Relaxed structures from a DFT study of interstitial O in amorphous InGaZnO4 of low density (5.24 g/cm³)

They can include metastable forms and reference structures, such as a clean host or a free molecule. Learned potentials proposed many of the starting structures, and made any amorphous part.

A periodic cell (24 Ga, 24 In, 97 O and 24 Zn atoms, charge -2), relaxed in HSE06:
169
Lattice="13.3354 0 0 0 13.3354 0 0 0 13.3354" pbc="T T T"
Ga 11.104 1.215 0.091
O 13.182 5.106 0.071
O 6.143 9.018 0.162
O 9.372 1.81 0.411
In 12.765 9.58 0.399
O 6.729 0.478 0.522
O 4.628 3.365 0.54
O 4.474 11.493 0.5
Ga 8.992 3.584 0.612
Zn 7.337 7.487 0.605
Ga 5.64 4.904 0.686
In 1.018 6.642 0.694
O 3.019 7.015 0.729
Zn 0.052 3.412 0.85
O 10.845 9.985 0.977
Ga 1.963 0.996 1.108
O 7.2 3.867 1.119
Zn 6.019 2.177 1.158
O 3.709 0.657 1.429
O 1.74 2.768 1.415
O 8.814 12.321 1.5
O 11.593 0.153 1.571
O 0.022 8.128 1.779
In 5.566 10.172 1.771
O 12.111 2.825 2.221
In 3.345 3.83 2.152
O 9.572 4.292 2.235
In 10.68 11.661 2.153
O 4.841 5.354 2.321
O 7.692 6.779 2.377
O 0.879 0.323 2.512
O 4.048 8.955 2.524
O 13.048 10.774 2.456
O 1.913 5.442 2.644
In 7.422 13.261 2.664
Ga 12.544 1.151 2.798
Zn 7.795 4.896 2.849
In 3.612 6.931 2.812
O 5.933 1.434 3.072
O 5.832 11.873 3.067
Ga 11.088 4.07 3.193
O 2.712 11.504 3.167
Ga 0.934 11.932 3.194
Ga 13.271 9.116 3.345
In 4.162 13.113 3.252
O 12.299 5.488 3.357
O 6.884 9.421 3.359
Ga 0.659 4.913 3.879
Ga 7.559 7.802 3.891
Ga 3.141 9.829 3.857
O 3.963 3.142 4.074
O 1.556 8.963 4.201
O 10.396 11.493 4.158
Ga 5.747 2.674 4.444
O 0.772 3.162 4.417
O 6.892 4.098 4.382
O 12.122 0.938 4.536
O 8.021 0.035 4.617
O 12.032 8.642 4.568
O 9.108 8.204 4.829
O 3.105 0.402 4.917
O 10.921 3.544 4.901
Zn 12.103 6.731 4.852
O 3.517 7.112 4.92
In 6.54 10.751 4.925
Zn 10.354 9.725 4.97
O 0.476 11.86 4.979
In 2.477 2.311 5.223
O 6.57 6.858 5.225
O 4.359 10.05 5.169
Zn 12.483 2.605 5.504
O 0.651 5.861 5.48
Zn 1.757 7.523 5.607
Ga 9.383 12.51 5.555
O 9.033 5.468 5.701
Ga 12.593 13 5.747
Ga 7.24 5.199 5.822
O 8.438 10.923 5.92
Zn 1.998 12.607 6.017
O 5.698 12.283 6.091
O 5.992 2.027 6.157
Ga 9.422 7.147 6.301
In 4.929 7.827 6.288
Ga 6.791 0.334 6.546
Zn 10.61 4.511 6.523
O 11.037 12.574 6.543
O 11.219 6.706 6.61
O 0.579 0.511 6.794
O 6.295 9.464 6.77
Zn 0.796 4.551 6.997
O 8.572 0.204 7.103
O 2.016 2.937 7.082
O 10.438 9.476 7.091
O 12.487 3.473 7.249
In 4.568 10.801 7.166
O 0.887 8.107 7.252
O 2.436 11.48 7.494
O 7.111 4.618 7.592
In 8.237 9.674 7.57
O 8.382 7.596 7.747
In 12.129 8.326 7.653
O 3.706 8.933 7.71
Zn 11.169 11.184 7.811
O 5.033 6.472 7.957
Zn 1.425 9.891 7.974
Ga 1.229 1.617 8.144
In 5.974 2.792 8.214
O 10.161 4.016 8.325
O 6.32 0.711 8.427
O 12.798 10.258 8.413
O 1.615 5.207 8.617
In 6.827 6.782 8.893
In 8.795 1.075 8.952
Ga 11.742 3.051 8.969
Ga 8.519 4.33 8.956
Zn 3.759 5.26 9.035
O 2.656 0.948 9.094
O 4.732 11.558 9.079
In 1.373 7.196 9.177
O 4.461 3.512 9.326
O 10.745 1.516 9.446
O 7.742 2.766 9.435
In 2.86 12.329 9.372
O 0.061 2.03 9.491
O 12.672 7.484 9.51
O 8.093 10.246 9.535
O 10.675 11.781 9.633
In 4.076 8.511 9.713
O 1.914 9.223 9.796
Zn 0.986 4.057 10.046
O 8.147 5.729 10.061
In 5.972 12.894 10.141
O 12.375 4.294 10.242
O 3.149 6.718 10.173
O 6.08 8.241 10.18
Zn 12.353 10.72 10.279
Ga 9.057 11.509 10.399
Zn 11.562 0.109 10.481
Zn 3.597 2.165 10.543
O 8.112 13.146 10.575
O 13.265 12.401 10.719
Ga 12.226 7.776 11.246
O 2.035 3.068 11.263
O 2.795 11.758 11.337
O 4.738 0.723 11.363
Zn 0.56 1.877 11.526
In 7.097 9.499 11.508
O 5.91 11.237 11.474
Zn 9.093 6.323 11.656
Zn 1.783 9.194 11.739
O 11.651 9.508 11.65
O 11.013 6.62 11.829
O 3.767 9.096 11.847
In 11.616 4.629 12.098
O 8.713 10.965 12.129
Ga 1.133 12.185 12.083
Ga 4.25 10.851 12.161
O 10.579 13.287 12.204
O 0.423 7.882 12.337
O 8.523 8.08 12.41
O 9.577 4.522 12.519
O 12.305 2.448 12.704
Zn 9.874 9.49 12.743
O 1.201 0.489 12.861
O 0.982 10.589 12.92
In 8.552 13.143 12.904
O 5.962 6.334 13.018
Zn 4.515 7.668 13.008
Zn 4.861 0.026 13.199

A periodic cell (24 Ga, 24 In, 96 O and 24 Zn atoms), relaxed in r2SCAN:
168
Lattice="13.3354 0 0 0 13.3354 0 0 0 13.3354" pbc="T T T"
Ga 11.173 1.194 0.019
O 13.309 5.079 0.005
O 6.203 8.911 0.212
O 9.413 1.782 0.334
In 12.905 9.641 0.368
O 6.736 0.504 0.537
O 4.634 3.322 0.566
Ga 9.033 3.555 0.644
Zn 7.41 7.354 0.612
O 4.455 11.26 0.608
Zn 5.04 13.019 0.609
Ga 5.645 4.876 0.686
In 1.098 6.634 0.685
O 3.124 6.891 0.701
Zn 0.114 3.423 0.883
O 10.939 9.98 0.926
O 7.236 3.846 1.132
Ga 1.98 0.957 1.191
Zn 6.04 2.201 1.217
O 1.786 2.739 1.436
O 8.835 12.305 1.423
O 11.622 0.156 1.512
O 3.693 0.565 1.666
O 0.077 8.124 1.732
In 5.605 10.023 1.849
In 10.733 11.651 2.103
In 3.377 3.781 2.222
O 12.205 2.857 2.274
O 9.604 4.161 2.322
O 4.921 5.287 2.367
O 7.78 6.716 2.38
O 13.092 10.755 2.423
O 4.008 8.878 2.502
O 0.871 0.307 2.574
O 1.934 5.393 2.69
In 7.495 13.262 2.667
Ga 12.532 1.14 2.78
In 3.647 6.849 2.826
Zn 7.833 4.846 2.875
O 5.868 11.876 3.027
O 5.964 1.425 3.111
Ga 0.948 11.909 3.219
Ga 11.152 4.052 3.261
Ga 13.273 9.078 3.316
O 6.945 9.387 3.341
O 2.735 11.509 3.286
O 12.349 5.49 3.369
In 4.213 13.085 3.568
Ga 3.111 9.775 3.823
Ga 0.683 4.86 3.945
Ga 7.637 7.773 3.863
O 3.986 3.148 4.176
O 1.545 8.909 4.202
O 10.51 11.581 4.151
O 6.935 4.086 4.416
O 11.952 0.939 4.471
Ga 5.775 2.69 4.457
O 12.022 8.634 4.545
O 8.013 0.098 4.628
O 0.836 3.143 4.6
O 9.136 8.279 4.818
Zn 12.134 6.726 4.863
O 3.524 7.02 4.926
Zn 10.397 9.784 4.932
In 6.538 10.727 4.893
O 11.114 3.593 5.021
O 0.398 11.805 4.978
O 3.067 0.447 5.101
O 4.408 9.965 5.081
O 6.585 6.905 5.185
In 2.566 2.384 5.466
Zn 12.553 2.464 5.623
O 9.023 5.565 5.59
O 0.64 5.807 5.561
Zn 1.778 7.455 5.588
Ga 9.365 12.549 5.551
Ga 12.409 12.91 5.58
Ga 7.231 5.261 5.806
O 8.448 10.934 5.779
O 5.585 12.323 5.961
Zn 1.812 12.716 6.064
O 5.963 1.994 6.175
In 4.943 7.863 6.225
Ga 9.45 7.22 6.281
Ga 6.761 0.305 6.479
Zn 10.48 4.586 6.459
O 11.222 6.705 6.613
O 10.949 12.604 6.585
O 0.324 0.573 6.651
O 6.267 9.556 6.797
In 4.419 10.822 7.039
O 8.5 0.172 7.098
Zn 0.829 4.513 7.07
O 10.44 9.522 7.076
O 0.871 8.151 7.156
O 2.015 2.873 7.374
O 2.397 11.506 7.392
O 12.748 3.082 7.529
O 7.173 4.632 7.548
In 8.252 9.75 7.481
O 3.608 8.887 7.59
In 12.126 8.324 7.651
Zn 1.381 9.935 7.742
O 8.441 7.681 7.752
Zn 11.213 11.206 7.815
O 5.174 6.538 7.888
In 5.999 2.818 8.144
Ga 0.757 1.541 8.168
O 10.189 4.104 8.256
O 12.828 10.262 8.339
O 6.288 0.572 8.475
O 1.674 5.389 8.59
O 2.343 0.736 8.907
Ga 8.529 4.345 8.926
Zn 3.836 5.495 8.93
In 6.903 6.865 8.916
In 8.583 1.043 8.972
Ga 11.584 3.007 9.027
O 4.411 3.667 9.034
In 1.548 7.438 9.071
O 4.546 11.194 9.132
O 7.986 10.898 9.19
Zn 3.007 2.476 9.422
O 7.653 2.824 9.43
O 10.448 1.629 9.495
O 12.826 7.525 9.492
In 2.496 12.08 9.466
In 4.225 8.857 9.621
O 13.01 1.495 9.723
O 2.021 9.583 9.749
O 10.882 11.806 9.677
In 6.307 12.191 9.7
Zn 0.862 4.404 10.017
O 8.21 5.748 10.055
O 3.309 6.989 10.065
O 6.265 8.476 10.092
O 12.314 4.231 10.23
Zn 11.569 0.268 10.341
Zn 12.587 10.713 10.257
Ga 9.233 11.578 10.394
O 0.547 12.117 10.538
O 8.158 13.141 10.692
O 1.879 3.091 10.857
Ga 12.362 7.761 11.235
Zn 0.556 1.879 11.503
O 3.168 12.155 11.501
O 11.82 9.518 11.632
O 6.035 11.272 11.556
Zn 9.173 6.289 11.658
Zn 1.893 9.189 11.689
In 7.158 9.448 11.713
O 11.107 6.625 11.797
O 3.875 9.147 11.817
O 8.842 10.783 11.989
In 11.658 4.614 12.146
O 10.7 13.259 12.112
Ga 4.339 10.896 12.174
Ga 1.406 12.21 12.17
O 0.584 7.87 12.286
O 8.614 8.003 12.463
O 9.619 4.546 12.581
O 12.345 2.489 12.73
Zn 10.031 9.381 12.699
In 8.603 13.209 12.85
O 1.192 0.522 12.916
O 6 6.286 12.989
Zn 4.548 7.64 12.969
O 1.23 10.589 12.965
